Relaxed structures from a DFT study of Hf(NMe2)4 adsorbed on amorphous HfO2 with 6.7 OH per nm²

They can include metastable forms and reference structures, such as a clean host or a free molecule. Learned potentials proposed many of the starting structures, and made any amorphous part.

A slab (C8H38Hf29N4O63), relaxed in r2SCAN+rVV10 with the first 49 atoms held:
142
Lattice="11.0452 0 0 -0.3012 10.8186 0 0 0 37" pbc="T T F"
H 3.936 6.808 5
O 4.146 7.473 5.655
H 0.503 1.544 6.021
H 2.618 3.776 6.006
O 1.034 0.885 6.479
O 1.971 3.436 6.627
H 6.892 8.544 6.691
O 1.544 9.102 6.869
O 9.528 8.735 7.066
Hf 3.057 7.979 7.209
H 4.377 10.627 7.22
O 2.018 6.307 7.3
O 4.565 9.685 7.311
O 6.901 8.257 7.61
Hf -0.088 9.996 7.559
O 10.165 4.413 7.75
Hf 2.333 1.742 7.914
O 4.261 1.958 7.916
Hf 1.026 4.792 7.981
H 6.879 6.044 7.958
O 9.872 0.572 8.287
O 6.962 5.309 8.578
O 7.571 2.533 8.751
Hf 8.725 8.243 8.782
O 1.72 0.124 8.932
Hf 5.617 9.168 9.042
O 1.548 3.061 9.13
Hf 8.717 4.309 9.109
O 3.958 7.954 9.117
Hf 5.618 2.347 9.356
O 9.403 6.454 9.389
O 10.53 9.066 9.431
O 5.564 0.263 9.567
Hf 8.797 1.012 9.78
O 7.66 9.826 9.836
O 0.983 5.385 9.872
O 5.046 4.194 9.951
O 6.887 7.56 9.973
O 9.74 2.813 10.215
Hf 6.206 5.764 10.69
O 1.466 8.172 10.661
Hf 0.733 10.249 10.7
Hf -0.152 6.857 10.828
Hf 0.517 3.438 10.92
O 7.726 4.499 10.956
O 4.279 2.079 11.061
O 6.846 1.814 11.203
Hf 3.387 7.977 11.179
O 5.192 9.052 11.168
O 9.957 0.164 11.261
O 0.979 1.472 11.338
O 4.186 6.122 11.326
O 2.798 10.176 11.548
Hf 5.162 0.303 11.624
O 10.289 5.035 11.579
Hf 4.024 4.007 11.788
O 9.4 8.114 11.794
Hf 7.376 8.66 11.778
O 2.08 3.834 12.127
O 6.789 6.845 12.504
O 6.695 10.448 12.507
Hf 7.506 3.151 12.588
O 5.796 4.255 12.588
O 0.457 9.92 12.725
O 0.407 6.875 12.892
Hf 10.778 1.062 12.977
O 8.854 1.727 13.249
O -0.085 3.159 13.211
O 3.059 8.133 13.263
O 4.433 0.17 13.519
Hf 10.253 5.181 13.559
Hf 10.177 8.605 13.732
Hf 2.258 10.08 13.74
O 8.3 4.729 13.786
H 5.798 4.898 13.832
O 3.199 5.196 13.852
O 7.925 8.742 13.914
Hf 7.908 0.146 14.145
O 1.556 1.235 14.073
O 6.587 1.932 14.136
Hf 1.841 3.302 14.108
O 3.897 2.889 14.168
Hf 1.994 6.81 14.427
O 9.62 10.525 14.387
Hf 7.469 6.658 14.489
O 9.507 6.862 14.564
O 0.772 5.051 14.814
O 5.848 5.327 14.775
O 0.998 8.63 14.845
Hf 4.92 1.38 15.039
H 5.211 7.679 15.558
Hf 4.109 4.757 15.657
O 3.1 10.715 15.685
O 6.184 10.725 15.669
O 6.126 7.755 15.87
H 6.061 9.791 15.922
O 3.131 6.476 16.059
O 2.354 3.591 16.21
H 7.137 4.006 16.285
H 8.889 4.002 16.35
H 2.465 10.773 16.404
H 1.657 4.18 16.528
O 4.858 2.736 16.668
H 10.141 5.835 16.712
N 8.014 5.898 16.717
H 8.337 9.129 16.662
C 7.988 4.429 16.812
H 9.477 7.374 17.231
H 4.163 2.61 17.323
C 9.323 6.298 17.275
O 5.157 5.282 17.473
H 3.783 7.376 17.452
H 4.557 9.661 17.497
H 7.928 10.565 17.607
H 5.61 4.453 17.684
C 8.268 9.522 17.681
H 7.974 4.099 17.863
Hf 6.471 6.951 17.924
H 9.29 9.539 18.093
H 9.414 5.975 18.321
N 4.272 7.731 18.297
C 4.095 9.188 18.359
H 3.029 9.445 18.372
N 7.375 8.724 18.496
H 3.612 6.017 19.312
H 4.558 9.576 19.266
C 3.595 7.096 19.441
H 2.554 7.431 19.509
N 6.819 5.995 19.737
H 6.771 10.357 19.697
H 5.253 4.578 19.752
C 7.208 9.351 19.79
H 8.531 7.147 20.18
C 6.134 4.859 20.326
H 8.169 9.471 20.316
H 6.794 3.979 20.395
H 4.113 7.352 20.367
H 6.556 8.753 20.432
C 7.948 6.326 20.594
H 8.619 5.461 20.712
H 5.803 5.083 21.352
H 7.619 6.61 21.606

A slab (C8H38Hf29N4O63), relaxed in r2SCAN+rVV10 with the first 49 atoms held:
142
Lattice="11.0452 0 0 -0.3012 10.8186 0 0 0 37" pbc="T T F"
H 3.936 6.808 5
O 4.146 7.473 5.655
H 0.503 1.544 6.021
H 2.618 3.776 6.006
O 1.034 0.885 6.479
O 1.971 3.436 6.627
H 6.892 8.544 6.691
O 1.544 9.102 6.869
O 9.528 8.735 7.066
Hf 3.057 7.979 7.209
H 4.377 10.627 7.22
O 2.018 6.307 7.3
O 4.565 9.685 7.311
O 6.901 8.257 7.61
Hf -0.088 9.996 7.559
O 10.165 4.413 7.75
Hf 2.333 1.742 7.914
O 4.261 1.958 7.916
Hf 1.026 4.792 7.981
H 6.879 6.044 7.958
O 9.872 0.572 8.287
O 6.962 5.309 8.578
O 7.571 2.533 8.751
Hf 8.725 8.243 8.782
O 1.72 0.124 8.932
Hf 5.617 9.168 9.042
O 1.548 3.061 9.13
Hf 8.717 4.309 9.109
O 3.958 7.954 9.117
Hf 5.618 2.347 9.356
O 9.403 6.454 9.389
O 10.53 9.066 9.431
O 5.564 0.263 9.567
Hf 8.797 1.012 9.78
O 7.66 9.826 9.836
O 0.983 5.385 9.872
O 5.046 4.194 9.951
O 6.887 7.56 9.973
O 9.74 2.813 10.215
Hf 6.206 5.764 10.69
O 1.466 8.172 10.661
Hf 0.733 10.249 10.7
Hf -0.152 6.857 10.828
Hf 0.517 3.438 10.92
O 7.726 4.499 10.956
O 4.279 2.079 11.061
O 6.846 1.814 11.203
Hf 3.387 7.977 11.179
O 5.192 9.052 11.168
O 9.951 0.166 11.263
O 0.978 1.473 11.336
O 4.185 6.123 11.328
Hf 5.171 0.306 11.636
O 10.282 5.039 11.571
O 2.795 10.185 11.559
Hf 4.026 4.006 11.79
O 9.401 8.114 11.79
Hf 7.38 8.666 11.769
O 2.079 3.865 12.127
O 6.792 6.844 12.49
O 6.707 10.449 12.505
Hf 7.496 3.143 12.587
O 5.794 4.259 12.601
O 0.451 9.92 12.723
O 0.401 6.875 12.897
Hf 10.768 1.062 12.974
O 10.95 3.161 13.185
O 8.847 1.727 13.284
O 3.037 8.127 13.265
O 4.477 0.086 13.547
Hf 10.244 5.178 13.549
Hf 10.173 8.604 13.729
Hf 2.256 10.069 13.738
O 8.299 4.711 13.791
H 5.794 4.885 13.874
O 3.209 5.213 13.881
O 7.921 8.747 13.899
O 6.537 1.881 14.046
O 1.529 1.243 14.065
O 3.87 2.875 14.126
Hf 1.822 3.303 14.099
Hf 7.898 0.147 14.159
Hf 1.976 6.802 14.449
O 9.611 10.524 14.388
Hf 7.466 6.645 14.458
O 9.501 6.859 14.564
O 0.752 5.038 14.806
O 5.848 5.326 14.808
O 0.99 8.637 14.849
Hf 4.879 1.415 15.022
H 5.897 8.626 15.475
O 3.32 0.029 15.672
Hf 4.097 4.778 15.679
O 6.522 0.016 15.781
O 6.225 7.778 15.794
O 2.995 6.407 16.142
O 2.356 3.568 16.176
H 2.624 0.277 16.289
H 7.144 4.025 16.272
H 8.891 4.052 16.461
H 1.665 4.158 16.505
O 4.95 2.858 16.551
H 8.523 9.299 16.638
H 6.302 10.285 16.579
N 7.945 5.926 16.716
H 10.073 5.995 16.751
C 7.949 4.466 16.851
H 4.195 9.511 17.049
H 5.611 3.038 17.223
C 9.216 6.387 17.309
H 9.311 7.473 17.285
O 5.179 5.39 17.512
H 3.732 7.268 17.5
H 8.209 10.789 17.539
C 8.334 9.698 17.639
Hf 6.453 7.124 17.822
H 7.867 4.161 17.906
C 3.859 9.202 18.032
H 2.77 9.329 18.059
H 4.56 5.244 18.234
H 9.253 9.548 18.231
N 4.216 7.796 18.258
N 7.174 9.072 18.251
H 9.302 6.055 18.353
H 4.308 9.84 18.792
H 6.449 10.8 19.251
C 3.655 7.345 19.54
C 6.834 9.79 19.466
H 2.569 7.485 19.563
H 5.777 4.609 19.71
H 3.873 6.292 19.721
N 6.928 6.384 19.714
H 6.077 9.252 20.041
H 8.398 7.843 20.105
H 7.706 9.921 20.125
C 6.465 5.164 20.348
H 4.102 7.913 20.358
H 7.303 4.488 20.579
C 7.926 6.985 20.583
H 8.72 6.263 20.83
H 5.957 5.37 21.304
H 7.494 7.318 21.541

A slab (C8H38Hf29N4O63), relaxed in r2SCAN+rVV10 with the first 49 atoms held:
142
Lattice="11.0452 0 0 -0.3012 10.8186 0 0 0 37" pbc="T T F"
H 3.936 6.808 5
O 4.146 7.473 5.655
H 0.503 1.544 6.021
H 2.618 3.776 6.006
O 1.034 0.885 6.479
O 1.971 3.436 6.627
H 6.892 8.544 6.691
O 1.544 9.102 6.869
O 9.528 8.735 7.066
Hf 3.057 7.979 7.209
H 4.377 10.627 7.22
O 2.018 6.307 7.3
O 4.565 9.685 7.311
O 6.901 8.257 7.61
Hf -0.088 9.996 7.559
O 10.165 4.413 7.75
Hf 2.333 1.742 7.914
O 4.261 1.958 7.916
Hf 1.026 4.792 7.981
H 6.879 6.044 7.958
O 9.872 0.572 8.287
O 6.962 5.309 8.578
O 7.571 2.533 8.751
Hf 8.725 8.243 8.782
O 1.72 0.124 8.932
Hf 5.617 9.168 9.042
O 1.548 3.061 9.13
Hf 8.717 4.309 9.109
O 3.958 7.954 9.117
Hf 5.618 2.347 9.356
O 9.403 6.454 9.389
O 10.53 9.066 9.431
O 5.564 0.263 9.567
Hf 8.797 1.012 9.78
O 7.66 9.826 9.836
O 0.983 5.385 9.872
O 5.046 4.194 9.951
O 6.887 7.56 9.973
O 9.74 2.813 10.215
Hf 6.206 5.764 10.69
O 1.466 8.172 10.661
Hf 0.733 10.249 10.7
Hf -0.152 6.857 10.828
Hf 0.517 3.438 10.92
O 7.726 4.499 10.956
O 4.279 2.079 11.061
O 6.846 1.814 11.203
Hf 3.387 7.977 11.179
O 5.192 9.052 11.168
O 9.958 0.167 11.261
O 0.983 1.476 11.339
O 4.186 6.125 11.328
Hf 5.166 0.303 11.631
O 10.285 5.039 11.576
O 2.797 10.186 11.558
Hf 4.027 4.001 11.794
O 9.401 8.116 11.79
Hf 7.376 8.664 11.776
O 2.076 3.874 12.126
O 6.793 6.843 12.497
O 6.699 10.45 12.514
Hf 7.505 3.147 12.581
O 5.802 4.262 12.583
O 0.453 9.922 12.725
O 0.401 6.878 12.899
Hf 10.774 1.063 12.975
O -0.089 3.16 13.193
O 8.85 1.722 13.27
O 3.038 8.134 13.263
O 4.468 0.107 13.546
Hf 10.25 5.179 13.555
Hf 10.169 8.604 13.729
Hf 2.255 10.075 13.743
O 8.307 4.706 13.791
H 5.791 4.872 13.855
O 3.205 5.223 13.879
O 7.924 8.749 13.901
O 1.541 1.244 14.07
O 6.553 1.911 14.075
O 3.883 2.883 14.085
Hf 1.833 3.307 14.095
Hf 7.908 0.145 14.16
Hf 1.976 6.815 14.44
O 9.616 10.527 14.391
Hf 7.466 6.631 14.472
O 9.501 6.858 14.564
O 0.762 5.04 14.81
O 5.85 5.295 14.795
O 0.991 8.643 14.849
Hf 4.888 1.426 15.005
H 5.918 8.602 15.523
O 3.348 0 15.685
Hf 4.09 4.811 15.687
O 6.524 0.005 15.761
O 6.256 7.753 15.833
O 3.025 6.445 16.122
O 2.365 3.573 16.19
H 2.659 0.176 16.332
H 7.112 3.965 16.305
H 8.863 3.977 16.405
H 1.666 4.159 16.509
O 4.861 2.79 16.633
H 8.487 9.244 16.625
H 6.31 10.312 16.578
N 7.959 5.868 16.711
H 10.088 5.878 16.726
C 7.948 4.407 16.84
H 9.37 7.386 17.245
H 4.303 9.566 17.193
H 4.198 2.643 17.316
C 9.248 6.304 17.284
H 3.763 7.294 17.449
O 5.168 5.346 17.498
C 8.368 9.618 17.646
H 8.201 10.707 17.586
H 5.663 4.531 17.664
H 7.919 4.099 17.898
Hf 6.463 7.053 17.864
N 4.256 7.747 18.248
C 3.97 9.184 18.154
H 2.89 9.363 18.222
H 9.336 9.486 18.157
H 9.339 5.98 18.33
N 7.29 8.935 18.334
H 4.468 9.724 18.96
H 3.761 6.108 19.462
C 3.655 7.189 19.47
H 2.59 7.443 19.523
H 6.66 10.611 19.475
C 7.044 9.587 19.608
N 6.904 6.231 19.727
H 5.449 4.702 19.794
H 8.553 7.493 20.089
H 6.317 9.025 20.2
H 7.96 9.671 20.212
C 6.292 5.083 20.369
H 4.16 7.59 20.351
H 7.013 4.261 20.503
C 8.007 6.677 20.561
H 8.72 5.859 20.745
H 5.919 5.338 21.374
H 7.658 7.021 21.548

A slab (C8H38Hf29N4O63), relaxed in r2SCAN+rVV10 with the first 49 atoms held:
142
Lattice="11.0452 0 0 -0.3012 10.8186 0 0 0 37" pbc="T T F"
H 3.936 6.808 5
O 4.146 7.473 5.655
H 0.503 1.544 6.021
H 2.618 3.776 6.006
O 1.034 0.885 6.479
O 1.971 3.436 6.627
H 6.892 8.544 6.691
O 1.544 9.102 6.869
O 9.528 8.735 7.066
Hf 3.057 7.979 7.209
H 4.377 10.627 7.22
O 2.018 6.307 7.3
O 4.565 9.685 7.311
O 6.901 8.257 7.61
Hf -0.088 9.996 7.559
O 10.165 4.413 7.75
Hf 2.333 1.742 7.914
O 4.261 1.958 7.916
Hf 1.026 4.792 7.981
H 6.879 6.044 7.958
O 9.872 0.572 8.287
O 6.962 5.309 8.578
O 7.571 2.533 8.751
Hf 8.725 8.243 8.782
O 1.72 0.124 8.932
Hf 5.617 9.168 9.042
O 1.548 3.061 9.13
Hf 8.717 4.309 9.109
O 3.958 7.954 9.117
Hf 5.618 2.347 9.356
O 9.403 6.454 9.389
O 10.53 9.066 9.431
O 5.564 0.263 9.567
Hf 8.797 1.012 9.78
O 7.66 9.826 9.836
O 0.983 5.385 9.872
O 5.046 4.194 9.951
O 6.887 7.56 9.973
O 9.74 2.813 10.215
Hf 6.206 5.764 10.69
O 1.466 8.172 10.661
Hf 0.733 10.249 10.7
Hf -0.152 6.857 10.828
Hf 0.517 3.438 10.92
O 7.726 4.499 10.956
O 4.279 2.079 11.061
O 6.846 1.814 11.203
Hf 3.387 7.977 11.179
O 5.192 9.052 11.168
O 9.956 0.164 11.262
O 0.978 1.471 11.337
O 4.187 6.121 11.326
O 2.794 10.171 11.547
Hf 5.172 0.306 11.623
O 10.284 5.033 11.573
Hf 4.022 4.013 11.784
O 9.398 8.114 11.799
Hf 7.378 8.653 11.776
O 2.084 3.822 12.128
O 6.79 6.843 12.512
O 6.711 10.446 12.489
Hf 7.498 3.152 12.595
O 5.785 4.249 12.61
O 0.456 9.915 12.723
O 0.406 6.869 12.888
Hf 10.778 1.062 12.975
O -0.086 3.16 13.208
O 8.857 1.736 13.256
O 3.061 8.122 13.261
O 4.442 0.141 13.511
Hf 10.246 5.18 13.551
Hf 10.185 8.601 13.737
Hf 2.259 10.067 13.732
O 8.289 4.736 13.789
H 5.8 4.931 13.855
O 3.21 5.168 13.856
O 7.906 8.737 13.929
Hf 7.907 0.145 14.132
O 1.551 1.229 14.072
O 6.577 1.897 14.11
Hf 1.834 3.3 14.115
O 3.882 2.862 14.219
Hf 2.007 6.79 14.433
O 9.618 10.518 14.379
Hf 7.467 6.684 14.505
O 9.502 6.858 14.557
O 0.766 5.053 14.807
O 5.847 5.369 14.793
O 0.998 8.614 14.84
Hf 4.91 1.353 15.042
O 6.184 10.689 15.648
Hf 4.124 4.712 15.668
H 5.204 7.642 15.673
O 3.089 10.712 15.68
H 6.061 9.74 15.847
O 6.12 7.772 15.967
O 3.128 6.449 16.065
O 2.349 3.594 16.203
H 8.99 4.117 16.224
H 2.739 0.024 16.375
H 7.241 4.04 16.361
H 1.664 4.186 16.537
O 4.968 2.778 16.595
H 10.192 5.984 16.67
C 8.131 4.478 16.806
N 8.066 5.946 16.774
H 5.707 2.918 17.191
H 9.461 7.5 17.198
C 9.378 6.415 17.262
O 5.207 5.295 17.446
H 4.38 9.621 17.41
H 3.806 7.329 17.501
H 8.267 4.104 17.831
H 6.478 10.202 17.862
Hf 6.507 6.947 17.991
H 8.212 10.459 18.024
H 4.927 4.792 18.216
H 9.534 6.115 18.308
N 4.272 7.733 18.337
C 4.022 9.18 18.337
H 2.948 9.388 18.415
C 7.328 10.01 18.507
N 7.521 8.595 18.751
H 6.602 3.937 19.114
H 9.574 8.83 19.2
H 4.532 9.643 19.183
H 3.749 6.052 19.507
C 3.606 7.13 19.503
H 2.531 7.344 19.486
H 7.171 10.558 19.451
C 8.648 8.449 19.657
N 6.611 5.93 19.811
H 8.813 7.407 19.928
C 6.508 4.505 20.041
H 4.03 7.538 20.42
H 5.551 4.23 20.522
H 8.49 9.02 20.585
H 7.302 4.145 20.713
H 6.554 7.68 20.984
C 6.572 6.597 21.101
H 5.677 6.302 21.671
H 7.441 6.334 21.725

A slab (C8H38Hf29N4O63), relaxed in r2SCAN+rVV10 with the first 49 atoms held:
142
Lattice="11.0452 0 0 -0.3012 10.8186 0 0 0 37" pbc="T T F"
H 3.936 6.808 5
O 4.146 7.473 5.655
H 0.503 1.544 6.021
H 2.618 3.776 6.006
O 1.034 0.885 6.479
O 1.971 3.436 6.627
H 6.892 8.544 6.691
O 1.544 9.102 6.869
O 9.528 8.735 7.066
Hf 3.057 7.979 7.209
H 4.377 10.627 7.22
O 2.018 6.307 7.3
O 4.565 9.685 7.311
O 6.901 8.257 7.61
Hf -0.088 9.996 7.559
O 10.165 4.413 7.75
Hf 2.333 1.742 7.914
O 4.261 1.958 7.916
Hf 1.026 4.792 7.981
H 6.879 6.044 7.958
O 9.872 0.572 8.287
O 6.962 5.309 8.578
O 7.571 2.533 8.751
Hf 8.725 8.243 8.782
O 1.72 0.124 8.932
Hf 5.617 9.168 9.042
O 1.548 3.061 9.13
Hf 8.717 4.309 9.109
O 3.958 7.954 9.117
Hf 5.618 2.347 9.356
O 9.403 6.454 9.389
O 10.53 9.066 9.431
O 5.564 0.263 9.567
Hf 8.797 1.012 9.78
O 7.66 9.826 9.836
O 0.983 5.385 9.872
O 5.046 4.194 9.951
O 6.887 7.56 9.973
O 9.74 2.813 10.215
Hf 6.206 5.764 10.69
O 1.466 8.172 10.661
Hf 0.733 10.249 10.7
Hf -0.152 6.857 10.828
Hf 0.517 3.438 10.92
O 7.726 4.499 10.956
O 4.279 2.079 11.061
O 6.846 1.814 11.203
Hf 3.387 7.977 11.179
O 5.192 9.052 11.168
O 9.969 0.185 11.261
O 1.005 1.497 11.363
O 4.176 6.138 11.354
Hf 5.157 0.309 11.649
O 10.283 5.048 11.606
O 2.783 10.188 11.575
Hf 4.036 3.946 11.799
O 9.413 8.109 11.815
Hf 7.381 8.691 11.752
O 2.058 4.089 12.143
O 6.778 6.884 12.456
O 6.705 10.466 12.487
Hf 7.441 3.169 12.595
O 5.791 4.362 12.603
O 0.437 9.913 12.733
O 0.415 6.854 12.932
Hf 10.759 1.068 12.997
O -0.052 3.155 13.187
O 8.832 1.768 13.312
O 3.009 8.095 13.259
O 4.472 0.072 13.561
O 3.833 2.746 13.6
Hf 10.268 5.149 13.596
Hf 10.152 8.62 13.759
Hf 2.251 10.087 13.751
O 8.298 4.727 13.85
O 7.898 8.743 13.884
O 6.472 1.918 13.996
H 5.604 5.15 13.996
O 1.522 1.218 14.093
Hf 1.891 3.327 14.058
Hf 7.835 0.19 14.156
O 3.216 5.159 14.297
Hf 7.496 6.669 14.368
Hf 1.933 6.814 14.4
O 9.568 10.53 14.388
O 9.53 6.847 14.626
Hf 4.721 1.572 14.932
O 0.782 4.978 14.859
O 5.769 5.601 14.879
O 0.984 8.636 14.868
O 3.353 0.015 15.698
O 6.442 0.132 15.729
O 2.931 3.032 15.956
H 6.342 3.366 16.119
Hf 4.166 4.952 16.097
O 5.403 3.176 16.224
O 2.938 6.741 16.239
H 5.916 10.114 16.155
H 2.64 0.214 16.312
O 7.162 7.34 16.281
H 7.879 7.779 16.744
H 2.475 2.797 16.769
H 3.101 7.389 16.968
H 6.111 6.514 17.121
O 5.363 5.949 17.477
H 4.039 9.925 17.594
H 1.387 5.398 17.82
H 1.694 9.137 17.769
H 1.433 3.653 18.06
N 3.317 4.659 18.248
C 1.864 4.609 18.405
H 3.682 2.558 18.481
H 5.306 9.055 18.485
C 4.257 9.366 18.512
N 3.384 8.201 18.633
H 1.336 7.716 18.74
C 1.986 8.593 18.68
H 7.394 5.615 18.824
C 3.916 3.524 18.959
H 5.008 3.604 18.96
Hf 4.277 6.444 19.247
H 8.148 7.118 19.385
H 4.135 10.052 19.364
H 1.569 4.705 19.458
H 1.768 9.235 19.546
C 7.452 6.309 19.663
H 3.562 3.474 19.996
N 6.146 6.821 19.997
H 7.912 5.782 20.514
H 1.569 6.851 20.771
H 6.852 8.609 20.882
N 3.461 5.978 21.095
C 6.217 7.741 21.115
H 5.222 8.117 21.375
C 2.119 6.294 21.534
H 5.189 5.032 21.821
H 1.532 5.391 21.773
H 6.633 7.265 22.017
C 4.164 5.249 22.13
H 3.672 4.292 22.37
H 2.13 6.913 22.445
H 4.209 5.824 23.068

The free adsorbate (C8H24HfN4), relaxed in r2SCAN+rVV10:
37
C8H24HfN4
Hf 0.003 0.023 -0.025
C -1.772 0.359 2.55
N -0.635 -0.246 1.896
C 0.106 -1.106 2.795
H -2.482 -0.397 2.919
H -1.469 0.966 3.418
H -2.311 1.015 1.863
H 0.463 -0.559 3.682
H 0.985 -1.526 2.296
H -0.505 -1.947 3.157
C -0.745 -1.523 -2.574
N -0.472 -1.604 -1.154
C -0.664 -2.945 -0.646
H -1.774 -1.835 -2.81
H -0.615 -0.5 -2.935
H -0.07 -2.17 -3.154
H -0.468 -2.984 0.428
H 0.009 -3.664 -1.137
H -1.693 -3.3 -0.809
C -2.26 1.598 -1.089
N -0.835 1.684 -0.839
C -0.278 2.948 -1.259
H -2.65 0.617 -0.788
H -2.499 1.725 -2.156
H -2.825 2.36 -0.531
H 0.796 2.974 -1.063
H -0.427 3.121 -2.335
H -0.741 3.793 -0.729
C 2.563 1.183 0.918
N 2.025 0.206 -0.009
C 3.064 -0.511 -0.709
H 1.756 1.699 1.452
H 3.21 0.718 1.676
H 3.158 1.951 0.403
H 2.626 -1.243 -1.39
H 3.698 0.167 -1.3
H 3.728 -1.048 -0.014
